Relaxed structures: R-3 CaSnO3(0001) on P42/mnm SnO2(101)

2 cells of CaSnO3(0001) on 2 of SnO2(101), with [1-210] along [10-1]; the film is strained by +4.1% and −0.3% in the plane and −1.5% along its normal. The learned potential PET-MAD placed the film on the substrate, for up to three pairs of terminations. DFT then relaxed up to 6 Å on each side of the interface, with the rest of the substrate held and the rest of the film rigid, and the same atoms of each slab alone.

The interface (16 Ca, 104 O and 44 Sn atoms), relaxed in r2SCAN+rVV10:
164
Lattice="0 5.7317 0 -9.5039 0 0 0 0 51.84" pbc="T T F"
O -8.627 0.989 6.796
O -3.876 0.989 6.796
O -8.009 3.851 6.795
O -3.257 3.851 6.795
Sn -7.309 2.227 7.669
Sn -2.557 2.227 7.669
Sn -9.322 5.092 7.669
Sn -4.57 5.092 7.669
O -6.218 0.513 8.367
O -1.466 0.513 8.367
O -5.663 3.379 8.369
O -0.911 3.379 8.369
O -8.049 2.027 9.55
O -3.297 2.027 9.55
O -8.584 4.892 9.551
O -3.832 4.892 9.551
Sn -7.097 0.357 10.276
Sn -2.345 0.357 10.276
Sn -4.784 3.222 10.277
Sn -0.032 3.222 10.277
O -5.679 1.568 11.097
O -0.927 1.568 11.097
O -6.204 4.433 11.095
O -1.452 4.433 11.095
O -8.052 0.232 12.124
O -3.3 0.232 12.124
O -8.58 3.098 12.124
O -3.828 3.098 12.124
Sn -4.752 1.436 12.936
Sn 0 1.436 12.936
Sn -7.128 4.302 12.936
Sn -2.376 4.302 12.936
O -6.204 2.64 13.749
O -1.452 2.64 13.749
O -5.676 5.506 13.749
O -0.923 5.506 13.749
O -8.58 1.306 14.781
O -3.828 1.306 14.781
O -8.052 4.172 14.781
O -3.3 4.172 14.781
Sn -7.128 2.51 15.593
Sn -2.376 2.51 15.593
Sn -4.752 5.376 15.593
Sn 0 5.376 15.593
O -6.204 0.848 16.405
O -1.452 0.848 16.405
O -5.676 3.714 16.405
O -0.923 3.714 16.405
O -8.052 2.38 17.438
O -3.3 2.38 17.438
O -8.58 5.246 17.438
O -3.828 5.246 17.438
Sn -7.128 0.718 18.25
Sn -2.376 0.718 18.25
Sn -4.752 3.584 18.25
Sn 0 3.584 18.25
O -5.676 1.922 19.062
O -0.923 1.922 19.062
O -6.204 4.788 19.062
O -1.452 4.788 19.062
O -8.042 0.602 20.109
O -3.291 0.611 20.098
O -8.585 3.469 20.108
O -3.839 3.475 20.099
Sn -9.477 1.808 20.933
Sn -4.747 1.81 20.893
Sn -7.149 4.672 20.939
Sn -2.384 4.678 20.888
O -1.476 3.004 21.646
O -5.647 0.133 21.654
O -0.903 0.125 21.668
O -6.227 2.986 21.677
O -8.578 1.638 22.845
O -3.859 1.719 22.794
O -3.266 4.587 22.789
O -8.048 4.504 22.852
Sn -4.812 0.001 23.516
Sn -2.31 2.877 23.504
Sn -6.969 2.787 23.575
Sn -0.158 5.662 23.559
O -1.476 1.264 24.298
O -5.647 4.117 24.31
O -6.208 1.143 24.369
O -0.916 4.022 24.363
Ca -0.866 2.314 26.268
Ca -6.355 5.176 26.251
O -4.288 0.344 26.594
O -8.1 0.861 26.587
O -2.921 3.273 26.585
O -8.616 3.675 26.611
O -1.347 0.175 26.789
O -6.003 3.015 26.78
Sn -4.364 2.19 27.586
Sn -9.197 5.288 27.748
Sn -2.873 5.068 27.811
Sn -7.557 2.42 27.966
O -3.144 1.154 28.924
O -5.955 1.532 28.942
O -4.178 3.896 28.917
O -1.154 4.388 28.938
O -9.037 1.295 28.975
O -7.769 4.296 28.983
Ca -1.335 2.304 29.909
Ca -5.883 5.175 29.899
Ca -4.47 2.276 30.76
Ca -9.18 5.141 30.825
O -4.529 0.134 31.692
O -7.348 0.457 31.705
O -1.431 0.645 31.694
O -9.281 3 31.692
O -2.596 3.323 31.705
O -6.183 3.51 31.694
Sn -7.583 2.312 32.641
Sn -2.831 5.178 32.641
Sn -1.279 2.318 33.047
Sn -6.031 5.184 33.047
O -2.68 1.121 33.993
O -6.267 1.307 33.983
O -9.086 1.629 33.996
O -7.432 3.987 33.993
O -1.515 4.173 33.983
O -4.334 4.495 33.996
Ca -4.413 2.333 34.891
Ca -9.165 5.199 34.891
Ca -7.619 2.297 35.804
Ca -2.867 5.163 35.804
O -7.697 0.134 36.7
O -1.012 0.457 36.712
O -4.599 0.645 36.701
O -2.945 3 36.7
O -5.764 3.323 36.712
O -9.351 3.51 36.701
Sn -1.247 2.312 37.648
Sn -5.999 5.178 37.648
Sn -4.447 2.318 38.054
Sn -9.199 5.184 38.054
O -5.848 1.121 39
O -9.435 1.307 38.99
O -2.75 1.629 39.003
O -1.096 3.987 39
O -4.683 4.173 38.99
O -7.502 4.495 39.003
Ca -7.581 2.333 39.898
Ca -2.829 5.199 39.898
Ca -1.296 2.321 40.801
Ca -6.047 5.186 40.801
O -1.351 0.184 41.709
O -4.223 0.51 41.736
O -7.779 0.645 41.734
O -6.103 3.05 41.709
O -8.975 3.376 41.736
O -3.027 3.511 41.734
Sn -4.439 2.363 42.78
Sn -9.191 5.229 42.78
Sn -7.633 2.369 43.001
Sn -2.881 5.235 43.001
O -9.03 1.242 43.997
O -3.079 1.312 43.99
O -5.992 1.667 43.998
O -4.278 4.108 43.997
O -7.831 4.178 43.99
O -1.24 4.533 43.998
Ca -1.283 2.417 44.576
Ca -6.035 5.283 44.576

The strained slab of R-3 CaSnO3(0001) alone (16 Ca, 48 O and 16 Sn atoms), relaxed in r2SCAN+rVV10:
80
Lattice="0 5.7317 0 -9.5039 0 0 0 0 32" pbc="T T F"
Ca -1.22 2.369 6.818
Ca -5.972 5.235 6.818
O -1.263 0.239 7.333
O -7.738 0.683 7.342
O -6.014 3.105 7.333
O -2.986 3.549 7.342
O -4.172 0.615 7.351
O -8.924 3.481 7.351
Sn -4.375 2.42 8.343
Sn -9.127 5.286 8.343
Sn -7.568 2.426 8.558
Sn -2.816 5.292 8.558
O -8.988 1.286 9.602
O -3.024 1.416 9.602
O -5.907 1.736 9.631
O -4.236 4.152 9.602
O -7.776 4.282 9.602
O -1.155 4.602 9.631
Ca -1.209 2.47 10.557
Ca -5.961 5.336 10.557
Ca -4.426 2.45 11.453
Ca -9.178 5.316 11.453
O -4.505 0.301 12.345
O -1.407 0.812 12.347
O -9.257 3.167 12.345
O -6.159 3.678 12.347
O -7.325 0.624 12.358
O -2.573 3.49 12.358
Sn -7.56 2.479 13.294
Sn -2.808 5.345 13.294
Sn -1.256 2.485 13.7
Sn -6.008 5.351 13.7
O -2.657 1.288 14.646
O -6.244 1.474 14.636
O -9.063 1.796 14.649
O -7.409 4.154 14.646
O -1.492 4.34 14.636
O -4.311 4.662 14.649
Ca -4.389 2.5 15.544
Ca -9.141 5.366 15.544
Ca -7.595 2.464 16.457
Ca -2.843 5.33 16.457
O -7.673 0.301 17.353
O -0.989 0.624 17.365
O -4.575 0.812 17.354
O -2.921 3.167 17.353
O -5.741 3.49 17.365
O -9.327 3.678 17.354
Sn -1.224 2.479 18.301
Sn -5.976 5.345 18.301
Sn -4.424 2.485 18.707
Sn -9.176 5.351 18.707
O -9.412 1.474 19.643
O -4.66 4.34 19.643
O -5.825 1.288 19.653
O -2.727 1.796 19.656
O -1.073 4.154 19.653
O -7.479 4.662 19.656
Ca -7.557 2.5 20.551
Ca -2.805 5.366 20.551
Ca -1.272 2.488 21.454
Ca -6.024 5.354 21.454
O -1.327 0.351 22.362
O -4.199 0.677 22.389
O -7.755 0.812 22.387
O -6.079 3.217 22.362
O -8.951 3.543 22.389
O -3.003 3.678 22.387
Sn -4.415 2.53 23.433
Sn -9.167 5.396 23.433
Sn -7.61 2.537 23.654
Sn -2.858 5.402 23.654
O -9.007 1.409 24.65
O -3.055 1.479 24.643
O -7.807 4.345 24.643
O -4.255 4.275 24.65
O -5.968 1.835 24.651
O -1.217 4.7 24.651
Ca -1.26 2.584 25.229
Ca -6.011 5.45 25.229
